Relaxed structures from a DFT study of B2 adsorbed on Ru(10-15)

They can include metastable forms and reference structures, such as a clean host or a free molecule. Learned potentials proposed many of the starting structures, and made any amorphous part.

A slab (B2Ru80), relaxed in rev-vdW-DF2 with the first 40 atoms held:
82
Lattice="12.5651 0 0 -1.1695 10.7792 0 0 0 20" pbc="T T F"
Ru 6.883 0.747 6
Ru 6.591 3.442 6
Ru 6.299 6.136 6
Ru 6.006 8.831 6
Ru 0.308 0.034 6.134
Ru 0.016 2.728 6.134
Ru -0.276 5.423 6.134
Ru -0.569 8.118 6.134
Ru 4.544 1.856 6.803
Ru 4.252 4.551 6.803
Ru 3.96 7.246 6.803
Ru 3.667 9.941 6.803
Ru 10.535 1.143 6.937
Ru 10.242 3.838 6.937
Ru 9.95 6.533 6.937
Ru 9.657 9.227 6.937
Ru 2.498 0.271 7.607
Ru 2.205 2.966 7.607
Ru 1.913 5.661 7.607
Ru 1.621 8.355 7.607
Ru 8.196 2.252 7.741
Ru 7.903 4.947 7.741
Ru 7.611 7.642 7.741
Ru 7.318 10.337 7.741
Ru 0.159 1.381 8.411
Ru -0.134 4.075 8.411
Ru -0.426 6.77 8.411
Ru -0.718 9.465 8.411
Ru 6.149 0.667 8.544
Ru 5.857 3.362 8.544
Ru 5.564 6.057 8.544
Ru 5.272 8.752 8.544
Ru 10.385 2.49 9.214
Ru 10.092 5.185 9.214
Ru 9.8 7.88 9.214
Ru 9.508 10.574 9.214
Ru 3.81 1.777 9.348
Ru 3.518 4.471 9.348
Ru 3.225 7.166 9.348
Ru 2.933 9.861 9.348
Ru 8.342 0.906 10.022
Ru 8.03 3.598 10.007
Ru 7.759 6.295 10.022
Ru 7.472 8.99 10.01
Ru 1.768 0.181 10.1
Ru 1.479 2.891 10.117
Ru 1.185 5.578 10.115
Ru 0.891 8.287 10.101
Ru 5.993 1.996 10.784
Ru 5.696 4.725 10.784
Ru 5.417 7.415 10.798
Ru 5.132 10.092 10.796
Ru 11.98 1.314 10.945
Ru 11.398 6.675 10.946
Ru 11.09 9.383 10.935
Ru 11.694 3.995 10.967
Ru 3.918 0.408 11.637
Ru 3.632 3.129 11.63
Ru 3.338 5.818 11.634
Ru 3.049 8.518 11.636
Ru 9.046 7.794 11.742
Ru 8.754 10.497 11.741
Ru 9.647 2.352 11.771
Ru 9.343 5.161 11.768
Ru 1.662 1.514 12.296
Ru 1.327 4.234 12.338
Ru 1.067 6.96 12.296
Ru 0.698 9.618 12.317
Ru 7.52 0.794 12.482
Ru 6.931 6.23 12.481
Ru 6.68 8.905 12.475
Ru 7.083 3.496 12.561
Ru 11.312 8.028 13.091
Ru 11.02 10.754 13.091
Ru 5.256 1.901 13.241
Ru 12.044 2.55 13.181
B 10.486 3.863 13.233
Ru 4.961 4.663 13.247
Ru 11.723 5.484 13.182
Ru 4.716 7.341 13.23
Ru 4.43 10.013 13.232
B 8.868 3.69 13.306

A slab (B2Ru80), relaxed in rev-vdW-DF2 with the first 40 atoms held:
82
Lattice="12.5651 0 0 -1.1695 10.7792 0 0 0 20" pbc="T T F"
Ru 6.883 0.747 6
Ru 6.591 3.442 6
Ru 6.299 6.136 6
Ru 6.006 8.831 6
Ru 0.308 0.034 6.134
Ru 0.016 2.728 6.134
Ru -0.276 5.423 6.134
Ru -0.569 8.118 6.134
Ru 4.544 1.856 6.803
Ru 4.252 4.551 6.803
Ru 3.96 7.246 6.803
Ru 3.667 9.941 6.803
Ru 10.535 1.143 6.937
Ru 10.242 3.838 6.937
Ru 9.95 6.533 6.937
Ru 9.657 9.227 6.937
Ru 2.498 0.271 7.607
Ru 2.205 2.966 7.607
Ru 1.913 5.661 7.607
Ru 1.621 8.355 7.607
Ru 8.196 2.252 7.741
Ru 7.903 4.947 7.741
Ru 7.611 7.642 7.741
Ru 7.318 10.337 7.741
Ru 0.159 1.381 8.411
Ru -0.134 4.075 8.411
Ru -0.426 6.77 8.411
Ru -0.718 9.465 8.411
Ru 6.149 0.667 8.544
Ru 5.857 3.362 8.544
Ru 5.564 6.057 8.544
Ru 5.272 8.752 8.544
Ru 10.385 2.49 9.214
Ru 10.092 5.185 9.214
Ru 9.8 7.88 9.214
Ru 9.508 10.574 9.214
Ru 3.81 1.777 9.348
Ru 3.518 4.471 9.348
Ru 3.225 7.166 9.348
Ru 2.933 9.861 9.348
Ru 8.322 0.903 10.006
Ru 8.049 3.6 10.02
Ru 7.764 6.295 10.009
Ru 7.464 8.99 10.021
Ru 1.77 0.196 10.117
Ru 1.477 2.882 10.115
Ru 1.184 5.592 10.101
Ru 0.891 8.266 10.1
Ru 5.988 2.029 10.784
Ru 5.709 4.721 10.798
Ru 5.424 7.397 10.796
Ru 5.116 10.081 10.785
Ru 11.691 3.982 10.947
Ru 11.383 6.688 10.935
Ru 11.103 9.397 10.947
Ru 11.988 1.3 10.968
Ru 3.923 0.434 11.631
Ru 3.63 3.123 11.634
Ru 3.342 5.823 11.636
Ru 3.041 8.492 11.637
Ru 9.338 5.099 11.741
Ru 9.046 7.801 11.739
Ru 9.634 2.47 11.768
Ru 8.77 10.432 11.771
Ru 1.62 1.539 12.34
Ru 1.358 4.265 12.296
Ru 0.991 6.923 12.317
Ru 0.784 9.598 12.297
Ru 7.223 3.536 12.481
Ru 6.971 6.211 12.475
Ru 6.643 8.879 12.482
Ru 7.378 0.801 12.563
Ru 11.603 5.336 13.092
Ru 11.313 8.056 13.092
B 10.789 1.17 13.2
Ru 5.253 1.969 13.247
Ru 12.02 2.796 13.187
Ru 5.008 4.646 13.23
Ru 4.723 7.319 13.232
Ru 4.379 9.985 13.24
Ru 11.171 10.628 13.186
B 9.169 0.995 13.3

A slab (B2Ru80), relaxed in rev-vdW-DF2 with the first 40 atoms held:
82
Lattice="12.5651 0 0 -1.1695 10.7792 0 0 0 20" pbc="T T F"
Ru 6.883 0.747 6
Ru 6.591 3.442 6
Ru 6.299 6.136 6
Ru 6.006 8.831 6
Ru 0.308 0.034 6.134
Ru 0.016 2.728 6.134
Ru -0.276 5.423 6.134
Ru -0.569 8.118 6.134
Ru 4.544 1.856 6.803
Ru 4.252 4.551 6.803
Ru 3.96 7.246 6.803
Ru 3.667 9.941 6.803
Ru 10.535 1.143 6.937
Ru 10.242 3.838 6.937
Ru 9.95 6.533 6.937
Ru 9.657 9.227 6.937
Ru 2.498 0.271 7.607
Ru 2.205 2.966 7.607
Ru 1.913 5.661 7.607
Ru 1.621 8.355 7.607
Ru 8.196 2.252 7.741
Ru 7.903 4.947 7.741
Ru 7.611 7.642 7.741
Ru 7.318 10.337 7.741
Ru 0.159 1.381 8.411
Ru -0.134 4.075 8.411
Ru -0.426 6.77 8.411
Ru -0.718 9.465 8.411
Ru 6.149 0.667 8.544
Ru 5.857 3.362 8.544
Ru 5.564 6.057 8.544
Ru 5.272 8.752 8.544
Ru 10.385 2.49 9.214
Ru 10.092 5.185 9.214
Ru 9.8 7.88 9.214
Ru 9.508 10.574 9.214
Ru 3.81 1.777 9.348
Ru 3.518 4.471 9.348
Ru 3.225 7.166 9.348
Ru 2.933 9.861 9.348
Ru 8.327 0.904 9.994
Ru 8.032 3.611 9.991
Ru 7.765 6.295 10.006
Ru 7.45 8.976 9.99
Ru 1.762 0.184 10.126
Ru 1.467 2.892 10.126
Ru 1.182 5.588 10.117
Ru 0.892 8.268 10.117
Ru 6.002 2.014 10.803
Ru 5.712 4.717 10.797
Ru 5.423 7.404 10.796
Ru 5.133 10.097 10.798
Ru 11.686 3.987 10.948
Ru 11.377 6.687 10.943
Ru 11.1 9.392 10.948
Ru 11.982 1.3 10.971
Ru 3.926 0.421 11.636
Ru 3.633 3.126 11.639
Ru 3.337 5.815 11.645
Ru 3.043 8.509 11.647
Ru 9.594 2.444 11.726
Ru 9.337 5.098 11.733
Ru 9.045 7.803 11.733
Ru 8.724 10.45 11.726
Ru 1.32 4.283 12.321
Ru 0.981 6.921 12.329
Ru 0.746 9.572 12.32
Ru 1.696 1.546 12.358
Ru 7.534 0.819 12.498
Ru 7.24 3.522 12.472
Ru 6.966 6.21 12.472
Ru 6.658 8.895 12.473
B 10.409 1.129 13.144
Ru 11.603 5.341 13.096
Ru 11.311 8.053 13.097
Ru 5.298 1.942 13.229
Ru 11.8 2.705 13.236
Ru 5.023 4.641 13.232
Ru 4.723 7.326 13.228
Ru 4.436 10.02 13.229
Ru 10.938 10.671 13.234
B 0.595 1.43 14.014

A slab (B2Ru80), relaxed in rev-vdW-DF2 with the first 40 atoms held:
82
Lattice="12.5651 0 0 -1.1695 10.7792 0 0 0 20" pbc="T T F"
Ru 6.883 0.747 6
Ru 6.591 3.442 6
Ru 6.299 6.136 6
Ru 6.006 8.831 6
Ru 0.308 0.034 6.134
Ru 0.016 2.728 6.134
Ru -0.276 5.423 6.134
Ru -0.569 8.118 6.134
Ru 4.544 1.856 6.803
Ru 4.252 4.551 6.803
Ru 3.96 7.246 6.803
Ru 3.667 9.941 6.803
Ru 10.535 1.143 6.937
Ru 10.242 3.838 6.937
Ru 9.95 6.533 6.937
Ru 9.657 9.227 6.937
Ru 2.498 0.271 7.607
Ru 2.205 2.966 7.607
Ru 1.913 5.661 7.607
Ru 1.621 8.355 7.607
Ru 8.196 2.252 7.741
Ru 7.903 4.947 7.741
Ru 7.611 7.642 7.741
Ru 7.318 10.337 7.741
Ru 0.159 1.381 8.411
Ru -0.134 4.075 8.411
Ru -0.426 6.77 8.411
Ru -0.718 9.465 8.411
Ru 6.149 0.667 8.544
Ru 5.857 3.362 8.544
Ru 5.564 6.057 8.544
Ru 5.272 8.752 8.544
Ru 10.385 2.49 9.214
Ru 10.092 5.185 9.214
Ru 9.8 7.88 9.214
Ru 9.508 10.574 9.214
Ru 3.81 1.777 9.348
Ru 3.518 4.471 9.348
Ru 3.225 7.166 9.348
Ru 2.933 9.861 9.348
Ru 8.351 0.909 10.005
Ru 8.059 3.6 10.005
Ru 7.766 6.295 10.014
Ru 7.472 8.991 10.008
Ru 1.771 0.19 10.127
Ru 1.479 2.892 10.124
Ru 1.176 5.585 10.13
Ru 0.871 8.283 10.113
Ru 5.997 2.017 10.796
Ru 5.699 4.714 10.807
Ru 5.418 7.404 10.821
Ru 5.115 10.107 10.81
Ru 11.966 1.297 10.936
Ru 11.673 3.997 10.94
Ru 11.364 6.686 10.917
Ru 11.098 9.381 10.933
Ru 3.926 0.438 11.633
Ru 3.36 5.794 11.631
Ru 3.109 8.517 11.556
Ru 9.633 2.407 11.739
Ru 3.634 3.128 11.657
Ru 9.332 5.092 11.749
Ru 9.024 7.799 11.767
Ru 8.743 10.498 11.753
Ru 1.574 1.542 12.332
Ru 1.27 4.204 12.343
Ru 0.973 6.916 12.441
Ru 0.71 9.66 12.425
Ru 7.547 0.82 12.475
Ru 7.251 3.523 12.47
Ru 6.974 6.206 12.482
Ru 6.706 8.957 12.471
Ru 11.886 2.653 13.083
Ru 11.573 5.343 13.081
Ru 11.213 8.036 13.081
Ru 11.011 10.737 13.079
Ru 5.321 1.942 13.228
Ru 5.05 4.611 13.255
Ru 4.786 7.354 13.325
Ru 4.392 10.037 13.254
B 2.809 6.887 13.386
B 2.185 8.513 13.423
